Relaxed structures from a DFT study of acetic acid adsorbed on Mo(110), with half a layer of O in threefold hollows (2×1)

They can include metastable forms and reference structures, such as a clean host or a free molecule. Learned potentials proposed many of the starting structures, and made any amorphous part.

A slab (C2H4Mo64O10), relaxed in r2SCAN+rVV10 with the first 32 atoms held:
80
Lattice="10.8912 0 0 -3.6304 10.2683 0 0 0 29" pbc="T T F"
Mo 0.908 1.284 5
Mo 3.63 1.284 5
Mo 6.353 1.284 5
Mo 9.076 1.284 5
Mo 0 3.851 5
Mo 2.723 3.851 5
Mo 5.446 3.851 5
Mo 8.168 3.851 5
Mo -0.908 6.418 5
Mo 1.815 6.418 5
Mo 4.538 6.418 5
Mo 7.261 6.418 5
Mo -1.815 8.985 5
Mo 0.908 8.985 5
Mo 3.63 8.985 5
Mo 6.353 8.985 5
Mo 0 0 7.223
Mo 2.723 0 7.223
Mo 5.446 0 7.223
Mo 8.168 0 7.223
Mo -0.908 2.567 7.223
Mo 1.815 2.567 7.223
Mo 4.538 2.567 7.223
Mo 7.261 2.567 7.223
Mo -1.815 5.134 7.223
Mo 0.908 5.134 7.223
Mo 3.63 5.134 7.223
Mo 6.353 5.134 7.223
Mo -2.723 7.701 7.223
Mo 0 7.701 7.223
Mo 2.723 7.701 7.223
Mo 5.446 7.701 7.223
Mo 3.606 1.292 9.428
Mo 9.06 1.3 9.43
Mo 2.704 3.866 9.428
Mo 8.148 3.869 9.441
Mo 1.798 6.432 9.429
Mo 7.251 6.42 9.446
Mo 0.892 9.007 9.428
Mo 6.329 9.004 9.417
Mo 0.902 1.291 9.485
Mo 6.349 1.29 9.48
Mo 5.432 3.849 9.475
Mo -0.014 3.871 9.493
Mo -0.905 6.427 9.494
Mo 4.541 6.42 9.484
Mo -1.822 8.993 9.475
Mo 3.623 8.994 9.482
Mo 5.334 0.08 11.632
Mo 10.785 0.075 11.634
Mo 4.426 2.652 11.618
Mo 9.874 2.666 11.635
Mo 3.522 5.229 11.628
Mo 2.619 7.781 11.63
Mo 8.061 7.833 11.583
Mo 1.83 2.537 11.698
Mo 7.259 2.524 11.683
Mo 0.932 5.108 11.704
Mo 6.368 5.124 11.721
Mo 8.984 5.152 11.695
Mo 0.019 7.667 11.69
Mo 5.453 7.679 11.684
Mo -0.888 10.239 11.7
Mo 4.563 10.24 11.697
O 1.301 0.909 12.816
O 6.753 0.904 12.811
O 5.833 3.442 12.818
O 0.417 3.478 12.83
O 4.931 6.058 12.829
O -1.402 8.598 12.817
O 4.031 8.619 12.816
O -0.437 6.057 12.907
O 7.802 5.382 13.511
H -1.085 6.138 14.266
C 7.987 5.809 14.683
O -1.736 6.179 15.072
H 6.303 6.845 15.356
H 6.159 5.099 15.464
C 6.846 5.93 15.615
H 7.19 5.997 16.643

A slab (C2H4Mo64O10), relaxed in r2SCAN+rVV10 with the first 32 atoms held:
80
Lattice="10.8912 0 0 -3.6304 10.2683 0 0 0 29" pbc="T T F"
Mo 0.908 1.284 5
Mo 3.63 1.284 5
Mo 6.353 1.284 5
Mo 9.076 1.284 5
Mo 0 3.851 5
Mo 2.723 3.851 5
Mo 5.446 3.851 5
Mo 8.168 3.851 5
Mo -0.908 6.418 5
Mo 1.815 6.418 5
Mo 4.538 6.418 5
Mo 7.261 6.418 5
Mo -1.815 8.985 5
Mo 0.908 8.985 5
Mo 3.63 8.985 5
Mo 6.353 8.985 5
Mo 0 0 7.223
Mo 2.723 0 7.223
Mo 5.446 0 7.223
Mo 8.168 0 7.223
Mo -0.908 2.567 7.223
Mo 1.815 2.567 7.223
Mo 4.538 2.567 7.223
Mo 7.261 2.567 7.223
Mo -1.815 5.134 7.223
Mo 0.908 5.134 7.223
Mo 3.63 5.134 7.223
Mo 6.353 5.134 7.223
Mo -2.723 7.701 7.223
Mo 0 7.701 7.223
Mo 2.723 7.701 7.223
Mo 5.446 7.701 7.223
Mo 3.615 1.306 9.428
Mo 9.052 1.302 9.417
Mo 2.699 3.859 9.428
Mo 8.153 3.867 9.43
Mo 1.797 6.433 9.428
Mo 7.24 6.436 9.441
Mo 0.89 8.999 9.429
Mo 6.343 8.988 9.446
Mo 0.9 1.292 9.475
Mo 6.346 1.293 9.482
Mo -0.005 3.858 9.485
Mo 5.441 3.857 9.48
Mo -0.922 6.438 9.493
Mo 4.525 6.416 9.475
Mo -1.812 8.994 9.494
Mo 3.634 8.987 9.483
Mo 5.341 0.08 11.63
Mo 10.783 0.131 11.583
Mo 4.426 2.647 11.632
Mo 9.877 2.642 11.634
Mo 3.518 5.22 11.618
Mo 8.966 5.233 11.635
Mo 2.614 7.796 11.628
Mo 1.835 2.538 11.7
Mo 7.286 2.539 11.697
Mo 0.922 5.105 11.698
Mo 6.351 5.091 11.683
Mo 0.024 7.675 11.704
Mo 5.461 7.692 11.722
Mo 8.077 7.72 11.695
Mo -0.889 10.235 11.689
Mo 4.545 10.246 11.684
O 1.321 0.897 12.817
O 6.753 0.917 12.816
O 0.393 3.477 12.816
O 5.845 3.471 12.811
O -0.49 6.045 12.83
O 4.926 6.009 12.818
O 4.023 8.625 12.829
O -1.344 8.625 12.907
O 6.894 7.95 13.51
H -1.991 8.712 14.26
C 7.08 8.382 14.681
O -2.643 8.756 15.067
H 5.376 9.399 15.331
H 5.268 7.656 15.482
C 5.939 8.504 15.613
H 6.282 8.601 16.638

A slab (C2H4Mo64O10), relaxed in r2SCAN+rVV10 with the first 32 atoms held:
80
Lattice="10.8912 0 0 -3.6304 10.2683 0 0 0 29" pbc="T T F"
Mo 0.908 1.284 5
Mo 3.63 1.284 5
Mo 6.353 1.284 5
Mo 9.076 1.284 5
Mo 0 3.851 5
Mo 2.723 3.851 5
Mo 5.446 3.851 5
Mo 8.168 3.851 5
Mo -0.908 6.418 5
Mo 1.815 6.418 5
Mo 4.538 6.418 5
Mo 7.261 6.418 5
Mo -1.815 8.985 5
Mo 0.908 8.985 5
Mo 3.63 8.985 5
Mo 6.353 8.985 5
Mo 0 0 7.223
Mo 2.723 0 7.223
Mo 5.446 0 7.223
Mo 8.168 0 7.223
Mo -0.908 2.567 7.223
Mo 1.815 2.567 7.223
Mo 4.538 2.567 7.223
Mo 7.261 2.567 7.223
Mo -1.815 5.134 7.223
Mo 0.908 5.134 7.223
Mo 3.63 5.134 7.223
Mo 6.353 5.134 7.223
Mo -2.723 7.701 7.223
Mo 0 7.701 7.223
Mo 2.723 7.701 7.223
Mo 5.446 7.701 7.223
Mo 3.615 1.306 9.428
Mo 9.052 1.302 9.417
Mo 2.699 3.859 9.428
Mo 8.153 3.867 9.43
Mo 1.797 6.433 9.428
Mo 7.24 6.436 9.441
Mo 0.89 8.999 9.429
Mo 6.343 8.988 9.446
Mo 0.9 1.292 9.475
Mo 6.346 1.293 9.482
Mo -0.005 3.858 9.485
Mo 5.441 3.857 9.48
Mo -0.922 6.438 9.493
Mo 4.525 6.416 9.475
Mo -1.812 8.994 9.494
Mo 3.634 8.987 9.483
Mo 5.341 0.08 11.63
Mo 10.783 0.132 11.583
Mo 4.426 2.647 11.632
Mo 9.877 2.642 11.634
Mo 3.518 5.22 11.618
Mo 8.966 5.233 11.635
Mo 2.614 7.796 11.628
Mo 1.835 2.539 11.7
Mo 7.286 2.539 11.697
Mo 0.922 5.105 11.698
Mo 6.351 5.091 11.683
Mo 0.024 7.676 11.704
Mo 5.461 7.692 11.722
Mo 8.076 7.72 11.695
Mo -0.889 10.235 11.689
Mo 4.545 10.247 11.683
O 1.321 0.898 12.817
O 6.753 0.918 12.816
O 0.393 3.477 12.816
O 5.845 3.471 12.811
O -0.49 6.045 12.83
O 4.926 6.009 12.818
O 4.023 8.625 12.829
O -1.344 8.625 12.907
O 6.894 7.952 13.512
H -1.991 8.716 14.26
C 7.079 8.392 14.679
O -2.644 8.764 15.066
H 5.398 9.441 15.338
H 5.246 7.697 15.464
C 5.937 8.526 15.608
H 6.279 8.603 16.636

A slab (Mo64O8), relaxed in r2SCAN+rVV10 with the first 32 atoms held:
72
Lattice="10.8912 0 0 -3.6304 10.2683 0 0 0 25" pbc="T T F"
Mo 0.908 1.284 5
Mo 3.63 1.284 5
Mo 6.353 1.284 5
Mo 9.076 1.284 5
Mo 0 3.851 5
Mo 2.723 3.851 5
Mo 5.446 3.851 5
Mo 8.168 3.851 5
Mo -0.908 6.418 5
Mo 1.815 6.418 5
Mo 4.538 6.418 5
Mo 7.261 6.418 5
Mo -1.815 8.985 5
Mo 0.908 8.985 5
Mo 3.63 8.985 5
Mo 6.353 8.985 5
Mo 0 0 7.223
Mo 2.723 0 7.223
Mo 5.446 0 7.223
Mo 8.168 0 7.223
Mo -0.908 2.567 7.223
Mo 1.815 2.567 7.223
Mo 4.538 2.567 7.223
Mo 7.261 2.567 7.223
Mo -1.815 5.134 7.223
Mo 0.908 5.134 7.223
Mo 3.63 5.134 7.223
Mo 6.353 5.134 7.223
Mo -2.723 7.701 7.223
Mo 0 7.701 7.223
Mo 2.723 7.701 7.223
Mo 5.446 7.701 7.223
Mo 3.611 1.298 9.431
Mo 9.057 1.298 9.431
Mo 2.704 3.865 9.431
Mo 8.149 3.865 9.43
Mo 1.796 6.432 9.431
Mo 7.242 6.432 9.431
Mo 0.888 8.999 9.431
Mo 6.334 8.999 9.43
Mo 0.902 1.291 9.485
Mo 6.348 1.291 9.484
Mo -0.006 3.859 9.484
Mo 5.44 3.858 9.484
Mo -0.913 6.425 9.485
Mo 4.532 6.425 9.484
Mo -1.821 8.992 9.484
Mo 3.625 8.992 9.485
Mo 5.336 0.081 11.631
Mo 10.783 0.08 11.632
Mo 4.428 2.648 11.632
Mo 9.873 2.649 11.63
Mo 3.521 5.215 11.63
Mo 8.967 5.214 11.631
Mo 2.614 7.781 11.632
Mo 8.059 7.782 11.63
Mo 1.834 2.538 11.699
Mo 7.279 2.538 11.698
Mo 0.927 5.106 11.698
Mo 6.373 5.105 11.699
Mo 0.019 7.673 11.699
Mo 5.464 7.673 11.698
Mo -0.888 10.24 11.699
Mo 4.557 10.24 11.699
O 1.303 0.916 12.811
O 6.749 0.915 12.81
O 0.395 3.482 12.81
O 5.84 3.483 12.811
O -0.513 6.05 12.81
O 4.933 6.05 12.809
O -1.42 8.617 12.81
O 4.025 8.617 12.81

A slab (C2H4Mo64O10), relaxed in rev-vdW-DF2 with the first 32 atoms held:
80
Lattice="10.9054 0 0 -3.6351 10.2817 0 0 0 29.0377" pbc="T T F"
Mo 0.909 1.286 5.007
Mo 3.635 1.286 5.007
Mo 6.361 1.286 5.007
Mo 9.088 1.286 5.007
Mo 0 3.856 5.007
Mo 2.727 3.856 5.007
Mo 5.453 3.856 5.007
Mo 8.179 3.856 5.007
Mo -0.909 6.426 5.007
Mo 1.817 6.426 5.007
Mo 4.544 6.426 5.007
Mo 7.27 6.426 5.007
Mo -1.817 8.997 5.007
Mo 0.909 8.997 5.007
Mo 3.635 8.997 5.007
Mo 6.361 8.997 5.007
Mo 0 0 7.232
Mo 2.727 0 7.232
Mo 5.453 0 7.232
Mo 8.179 0 7.232
Mo -0.909 2.57 7.232
Mo 1.817 2.57 7.232
Mo 4.544 2.57 7.232
Mo 7.27 2.57 7.232
Mo -1.817 5.141 7.232
Mo 0.909 5.141 7.232
Mo 3.635 5.141 7.232
Mo 6.361 5.141 7.232
Mo -2.727 7.711 7.232
Mo 0 7.711 7.232
Mo 2.727 7.711 7.232
Mo 5.453 7.711 7.232
Mo 3.61 1.295 9.438
Mo 9.07 1.303 9.441
Mo 2.706 3.871 9.439
Mo 1.799 6.441 9.44
Mo 0.892 9.02 9.438
Mo 6.337 9.016 9.429
Mo 0.901 1.293 9.496
Mo 6.356 1.291 9.492
Mo -0.017 3.877 9.506
Mo 5.439 3.855 9.488
Mo 8.157 3.875 9.451
Mo -0.906 6.436 9.503
Mo 4.547 6.427 9.497
Mo 7.258 6.429 9.457
Mo -1.825 9.006 9.486
Mo 3.627 9.005 9.495
Mo 5.337 0.085 11.647
Mo 10.793 0.085 11.649
Mo 4.426 2.659 11.633
Mo 3.522 5.239 11.645
Mo 2.618 7.798 11.644
Mo 8.071 7.845 11.599
Mo 1.824 2.546 11.708
Mo 7.26 2.533 11.693
Mo 9.885 2.671 11.653
Mo 0.927 5.119 11.714
Mo 6.367 5.135 11.737
Mo 8.995 5.173 11.701
Mo 0.01 7.683 11.699
Mo 5.454 7.693 11.696
Mo -0.898 10.257 11.709
Mo 4.559 10.259 11.706
O 1.308 0.913 12.84
O 6.764 0.909 12.836
O 5.838 3.448 12.841
O -1.401 8.614 12.841
O 4.041 8.632 12.84
O 0.421 3.484 12.855
O -0.428 6.066 12.929
O 4.934 6.068 12.856
O 7.813 5.374 13.517
H -1.065 6.079 14.304
C 8.011 5.708 14.726
O -1.715 6.063 15.127
H 6.167 6.502 15.375
H 6.339 4.764 15.617
C 6.878 5.719 15.686
H 7.228 5.908 16.705

A slab (C2H4Mo64O10), relaxed in vdW-DF2 with the first 32 atoms held:
80
Lattice="11.1831 0 0 -3.7277 10.5435 0 0 0 29.7772" pbc="T T F"
Mo 0.932 1.318 5.134
Mo 3.727 1.318 5.134
Mo 6.523 1.318 5.134
Mo 9.319 1.318 5.134
Mo 0 3.954 5.134
Mo 2.796 3.954 5.134
Mo 5.592 3.954 5.134
Mo 8.387 3.954 5.134
Mo -0.932 6.59 5.134
Mo 1.864 6.59 5.134
Mo 4.66 6.59 5.134
Mo 7.456 6.59 5.134
Mo -1.864 9.226 5.134
Mo 0.932 9.226 5.134
Mo 3.727 9.226 5.134
Mo 6.523 9.226 5.134
Mo 0 0 7.417
Mo 2.796 0 7.417
Mo 5.592 0 7.417
Mo 8.387 0 7.417
Mo -0.932 2.636 7.417
Mo 1.864 2.636 7.417
Mo 4.66 2.636 7.417
Mo 7.456 2.636 7.417
Mo -1.864 5.272 7.417
Mo 0.932 5.272 7.417
Mo 3.727 5.272 7.417
Mo 6.523 5.272 7.417
Mo -2.796 7.907 7.417
Mo 0 7.907 7.417
Mo 2.796 7.907 7.417
Mo 5.592 7.907 7.417
Mo 0.927 1.326 9.741
Mo 3.702 1.33 9.678
Mo 6.523 1.325 9.735
Mo 9.302 1.336 9.683
Mo 2.775 3.971 9.681
Mo 5.585 3.956 9.735
Mo 8.367 3.976 9.692
Mo -0.926 6.599 9.75
Mo 1.846 6.606 9.68
Mo 4.667 6.591 9.74
Mo 7.447 6.595 9.699
Mo -1.868 9.237 9.729
Mo 3.723 9.234 9.738
Mo 6.496 9.246 9.668
Mo 0.914 9.251 9.677
Mo -0.017 3.977 9.751
Mo 5.457 0.083 11.945
Mo 11.056 0.075 11.949
Mo 4.518 2.715 11.932
Mo 10.117 2.744 11.949
Mo 3.59 5.368 11.944
Mo 2.672 7.994 11.94
Mo 8.259 8.048 11.895
Mo 1.887 2.594 12.013
Mo 7.463 2.581 11.995
Mo 0.972 5.237 12.017
Mo 6.542 5.245 12.024
Mo 9.204 5.294 12.012
Mo 0.032 7.866 12.001
Mo 5.614 7.873 11.998
Mo -0.901 10.505 12.014
Mo 4.696 10.505 12.011
O 1.332 0.92 13.139
O 6.933 0.917 13.133
O 5.977 3.524 13.128
O 5.065 6.204 13.147
O -1.438 8.818 13.139
O 4.142 8.836 13.138
O 0.429 3.561 13.154
O -0.433 6.218 13.219
O 8.07 5.456 13.979
H -1.08 6.263 14.752
C 8.281 5.851 15.159
O -1.714 6.263 15.548
H 6.473 6.687 15.867
H 6.613 4.955 16.124
C 7.167 5.894 16.161
H 7.545 6.088 17.161
